Relaxed structures: R-3 MgTiO3(10-14) on Pm-3m BaSnO3(110)

2 cells of MgTiO3(10-14) on 3 of BaSnO3(110), with [20-2-1] along [1-11]; the film is strained by +0.1% and −3.8% in the plane and +1.7% along its normal. The learned potential PET-MAD placed the film on the substrate, for up to three pairs of terminations. DFT then relaxed up to 6 Å on each side of the interface, with the rest of the substrate held and the rest of the film rigid, and the same atoms of each slab alone.

The interface (21 Ba, 28 Mg, 147 O, 21 Sn and 28 Ti atoms), relaxed in r2SCAN+rVV10:
245
Lattice="4.1233 5.8312 0 -8.2465 5.8312 0 0 0 53.76" pbc="T T F"
O -6.184 4.471 7.131
O -2.061 4.47 7.131
O 2.063 4.471 7.131
Ba -4.122 5.684 8.14
Ba 0.001 5.684 8.14
Ba -4.122 11.515 8.14
O 0.001 2.621 8.283
O -4.122 8.452 8.283
O 0.001 8.452 8.283
Sn -2.06 2.974 8.38
Sn 2.063 2.974 8.38
Sn -2.06 8.805 8.38
O -6.185 7.136 9.579
O -2.061 7.136 9.579
O 2.062 7.136 9.579
O -2.065 4.23 9.952
O 2.058 4.23 9.952
O -2.065 10.061 9.952
O -0.001 0.017 11.211
Sn -6.185 5.826 11.215
O -4.124 5.848 11.211
Sn -2.062 5.826 11.215
O -0.001 5.848 11.211
Sn 2.061 5.826 11.215
Ba -0.002 2.889 11.261
Ba -4.126 8.72 11.261
Ba -0.003 8.72 11.261
O -2.062 1.458 12.684
O -6.185 4.373 12.684
O -2.062 4.373 12.684
O 2.062 4.373 12.684
O -6.185 7.289 12.684
O -2.062 7.289 12.684
Ba 0 0 14.141
O -4.123 2.916 14.141
Sn -2.062 2.916 14.141
O 0 2.916 14.141
Sn 2.062 2.916 14.141
Ba -4.123 5.831 14.141
Ba 0 5.831 14.141
O -4.123 8.747 14.141
Sn -2.062 8.747 14.141
O -2.062 1.458 15.599
O -6.185 4.373 15.599
O -2.062 4.373 15.599
O 2.062 4.373 15.599
O -6.185 7.289 15.599
O -2.062 7.289 15.599
O 0 0 17.057
Ba -4.123 2.916 17.057
Ba 0 2.916 17.057
Sn -6.185 5.831 17.057
O -4.123 5.831 17.057
Sn -2.062 5.831 17.057
O 0 5.831 17.057
Sn 2.062 5.831 17.057
Ba -4.123 8.747 17.057
O -2.062 1.458 18.515
O -6.185 4.373 18.515
O -2.062 4.373 18.515
O 2.062 4.373 18.515
O -6.185 7.289 18.515
O -2.062 7.289 18.515
Ba 0 0 19.973
O -4.123 2.916 19.973
Sn -2.062 2.916 19.973
O 0 2.916 19.973
Sn 2.062 2.916 19.973
Ba -4.123 5.831 19.973
Ba 0 5.831 19.973
O -4.123 8.747 19.973
Sn -2.062 8.747 19.973
O -2.062 1.458 21.43
O -6.185 4.373 21.43
O -2.062 4.373 21.43
O 2.062 4.373 21.43
O -6.185 7.289 21.43
O -2.062 7.289 21.43
O 0 0.024 22.884
Ba -4.108 2.924 22.892
Ba -0.013 2.911 22.856
Sn -6.192 5.835 22.872
O -4.096 5.845 22.881
Sn -2.051 5.831 22.915
O -0.021 5.83 22.863
Sn 2.055 5.822 22.873
Ba -4.111 8.756 22.878
O 2.108 4.287 24.196
O -6.154 4.392 24.311
O 1.938 7.244 24.335
O -2.041 4.407 24.443
O -6.13 7.199 24.381
O -2.003 7.287 24.499
O -0.032 2.712 25.526
Sn 2.017 2.886 25.695
O -4.083 8.727 25.691
Sn -2.022 2.831 25.805
O -4.07 3.107 25.801
Ba -4.177 5.871 25.763
Ba -0.017 5.929 25.845
Sn -2.037 8.878 25.819
Ba 3.999 5.719 25.882
O 1.733 4.457 26.833
O -2.038 1.532 27.333
O -2.087 10.164 27.331
O -6.014 7.638 27.402
O -1.814 5.19 27.618
O -0.985 7.749 28.132
O -4.146 5.888 28.408
O 0.004 3.07 28.475
O 3.371 5.096 28.533
Mg -4.6 3.933 28.616
Ti 1.782 4.212 28.684
Mg -0.382 1.188 28.838
Ti -2.42 6.78 28.78
Ti -5.353 7.191 29.04
Mg 0.863 7.307 29.007
Ti -1.186 4.224 29.11
Mg -3.206 10.125 29.084
O 0.548 5.398 29.345
O -3.583 8.178 29.276
O -2.808 3.364 29.439
O -6.865 6.253 29.533
O -6.015 8.818 30.08
O -5.669 4.039 30.349
O -1.913 5.926 30.254
O -1.56 1.184 30.42
O -0.74 3.746 31.074
O -4.832 6.636 31.081
O 0.091 7.638 31.112
O -4.014 10.521 31.181
Ti -6.387 5.717 31.448
Mg -0.196 5.705 31.446
Mg -4.338 8.584 31.405
Ti -2.294 2.774 31.469
Mg 1.035 3.077 31.811
Mg -3.119 5.985 31.9
Ti 3.095 5.967 31.871
Ti -1.058 8.907 31.855
O 0.712 1.157 32.186
O -3.424 4.058 32.201
O 1.541 5.019 32.196
O -2.591 7.942 32.208
O -1.795 1.78 32.942
O -5.906 4.687 32.926
O -1.363 5.757 33.135
O -5.489 8.665 33.125
O 3.542 5.422 33.85
O -0.582 8.338 33.85
O 0.253 3.466 33.863
O -3.87 6.382 33.863
Mg -0.047 1.535 34.199
Mg -4.171 4.45 34.199
Ti 2.009 4.455 34.2
Ti -2.114 7.371 34.2
Ti -0.88 4.747 34.614
Ti -5.003 7.662 34.614
Mg 1.176 7.667 34.615
Mg -2.947 10.582 34.615
O -2.414 3.78 34.964
O 0.873 5.735 34.951
O -6.537 6.695 34.964
O -3.25 8.651 34.951
O -1.633 6.365 35.688
O -5.756 9.281 35.688
O -1.204 1.602 35.881
O -5.328 4.518 35.881
O -0.424 4.187 36.604
O -4.548 7.103 36.604
O 0.411 8.063 36.617
O -3.713 10.978 36.617
Ti -1.957 3.22 36.955
Ti -6.08 6.136 36.955
Mg 0.11 6.131 36.954
Mg -4.013 9.046 36.954
Ti -0.722 0.596 37.368
Ti -4.846 3.511 37.368
Mg 1.333 3.516 37.37
Mg -2.79 6.431 37.37
O 1.031 1.585 37.705
O -3.092 4.5 37.705
O 1.867 5.46 37.718
O -2.256 8.376 37.718
O -1.476 2.215 38.442
O -5.599 5.13 38.442
O -1.047 6.198 38.635
O -5.17 9.114 38.635
O 0.568 3.912 39.371
O 3.856 5.868 39.359
O -3.555 6.827 39.371
O -0.267 8.783 39.359
Mg 0.268 1.98 39.708
Mg -3.856 4.896 39.708
Ti 2.324 4.9 39.709
Ti -1.799 7.816 39.709
Mg -2.633 2.281 40.124
Mg -6.756 5.196 40.124
Ti -0.565 5.192 40.123
Ti -4.688 8.108 40.123
O -2.099 4.225 40.473
O 1.188 6.181 40.46
O -6.222 7.141 40.473
O -2.935 9.096 40.46
O -1.318 6.811 41.197
O -5.441 9.726 41.197
O -0.9 2.04 41.394
O -5.023 4.955 41.394
O -0.087 4.619 42.096
O -4.211 7.534 42.096
O -3.39 2.675 42.154
O -7.513 5.59 42.154
Ti -1.627 3.67 42.448
Ti -5.751 6.585 42.448
Mg 0.417 6.57 42.461
Mg -3.707 9.486 42.461
Ti -0.429 1.026 42.884
Ti -4.553 3.941 42.884
Mg 1.669 4.001 42.887
Mg -2.454 6.917 42.887
O 1.351 2.047 43.158
O -2.773 4.962 43.158
O 2.161 5.932 43.245
O -1.963 8.847 43.245
O -1.129 2.682 43.94
O -5.252 5.597 43.94
O -0.752 6.625 44.13
O -4.876 9.54 44.13
O 0.031 0.567 44.915
O -4.093 3.482 44.915
O 0.898 4.369 45.007
O -3.225 7.285 45.007
Mg 0.773 2.426 45.065
Mg -3.351 5.342 45.065
Ti 2.588 5.371 45.331
Ti -1.536 8.287 45.331
Mg -2.383 2.725 45.511
Mg -6.507 5.641 45.511
Ti -0.333 5.727 45.66
Ti -4.457 8.643 45.66
O -1.733 4.577 45.995
O 1.519 6.669 46.025
O -5.856 7.492 45.995
O -2.604 9.585 46.025
O -0.959 7.216 46.64
O -5.082 10.132 46.64

The strained slab of R-3 MgTiO3(10-14) alone (28 Mg, 84 O and 28 Ti atoms), relaxed in r2SCAN+rVV10:
140
Lattice="4.1233 5.8312 0 -8.2465 5.8312 0 0 0 32" pbc="T T F"
O -1.712 5.353 6.514
O -5.835 8.269 6.514
O -0.062 2.98 7.133
O -4.186 5.896 7.133
O 3.189 5.077 7.17
O -0.935 7.993 7.169
Ti 1.794 3.925 7.495
Ti -2.329 6.84 7.495
Mg -0.279 1.099 7.647
Mg -4.402 4.015 7.646
Ti -1.121 4.285 7.821
Ti -5.245 7.202 7.821
Mg 0.684 7.228 8.087
Mg -3.438 10.143 8.087
O -2.698 3.263 8.245
O 0.555 5.285 8.153
O -6.821 6.179 8.246
O -3.568 8.201 8.153
O -1.914 5.948 9.028
O -6.037 8.864 9.028
O -1.538 1.141 9.214
O -5.661 4.057 9.214
O -0.7 3.729 9.907
O -4.823 6.644 9.907
O 0.104 7.603 9.998
O -4.02 10.519 9.998
Ti -2.236 2.802 10.265
Ti -6.359 5.718 10.265
Mg -0.213 5.656 10.283
Mg -4.336 8.571 10.283
Mg 1.036 3.084 10.693
Mg -3.087 5.999 10.693
Ti 3.083 5.985 10.706
Ti -1.04 8.901 10.706
O 0.726 1.148 10.998
O -3.397 4.064 10.998
O 1.544 5.035 11.061
O -2.579 7.95 11.061
O -1.766 1.785 11.757
O -5.89 4.7 11.756
O -1.357 5.754 11.972
O -5.48 8.67 11.972
O 0.27 3.472 12.7
O 3.559 5.428 12.687
O -3.853 6.387 12.7
O -0.565 8.343 12.687
Mg -0.03 1.54 13.037
Mg -4.154 4.455 13.037
Ti 2.026 4.46 13.038
Ti -2.097 7.376 13.038
Ti -0.863 4.752 13.451
Ti -4.986 7.667 13.451
Mg 1.193 7.672 13.453
Mg -2.93 10.587 13.453
O -2.397 3.785 13.801
O 0.89 5.74 13.789
O -6.52 6.7 13.801
O -3.233 8.656 13.789
O -1.616 6.371 14.525
O -5.739 9.286 14.525
O -1.187 1.607 14.719
O -5.311 4.523 14.719
O -0.407 4.192 15.442
O -4.53 7.108 15.442
O 0.428 8.068 15.455
O -3.695 10.983 15.455
Ti -1.94 3.225 15.792
Ti -6.063 6.141 15.792
Mg 0.127 6.136 15.791
Mg -3.996 9.052 15.791
Ti -0.705 0.601 16.206
Ti -4.828 3.517 16.206
Mg 1.35 3.521 16.207
Mg -2.773 6.437 16.207
O 1.048 1.59 16.543
O -3.075 4.505 16.543
O 1.884 5.465 16.556
O -2.239 8.381 16.556
O -1.458 2.22 17.28
O -5.582 5.136 17.28
O -1.03 6.204 17.473
O -5.153 9.119 17.473
O 0.585 3.917 18.209
O 3.873 5.873 18.196
O -3.538 6.833 18.209
O -0.25 8.788 18.196
Mg 0.285 1.985 18.546
Mg -3.839 4.901 18.546
Ti 2.341 4.905 18.547
Ti -1.782 7.821 18.547
Mg -2.615 2.286 18.962
Mg -6.739 5.201 18.962
Ti -0.548 5.197 18.96
Ti -4.671 8.113 18.96
O -2.082 4.23 19.31
O 1.205 6.186 19.297
O -6.205 7.146 19.31
O -2.918 9.101 19.297
O -1.301 6.816 20.034
O -5.424 9.732 20.034
O -0.883 2.045 20.232
O -5.006 4.961 20.232
O -0.07 4.624 20.934
O -4.193 7.539 20.934
O -3.373 2.68 20.992
O -7.496 5.595 20.992
Ti -1.61 3.675 21.286
Ti -5.734 6.59 21.286
Mg 0.434 6.575 21.299
Mg -3.69 9.491 21.299
Ti -0.412 1.031 21.722
Ti -4.535 3.946 21.722
Mg 1.686 4.006 21.725
Mg -2.437 6.922 21.725
O 1.368 2.052 21.995
O -2.756 4.967 21.995
O 2.178 5.937 22.082
O -1.946 8.852 22.082
O -1.112 2.687 22.777
O -5.235 5.603 22.777
O -0.735 6.63 22.968
O -4.859 9.545 22.968
O 0.048 0.572 23.753
O -4.076 3.488 23.753
O 0.915 4.374 23.845
O -3.208 7.29 23.845
Mg 0.79 2.431 23.902
Mg -3.333 5.347 23.902
Ti 2.605 5.376 24.168
Ti -1.518 8.292 24.168
Mg -2.366 2.73 24.349
Mg -6.489 5.646 24.349
Ti -0.316 5.732 24.498
Ti -4.439 8.648 24.498
O -1.715 4.582 24.833
O -5.839 7.497 24.833
O 1.536 6.674 24.862
O -2.587 9.59 24.862
O -0.942 7.221 25.477
O -5.065 10.137 25.477
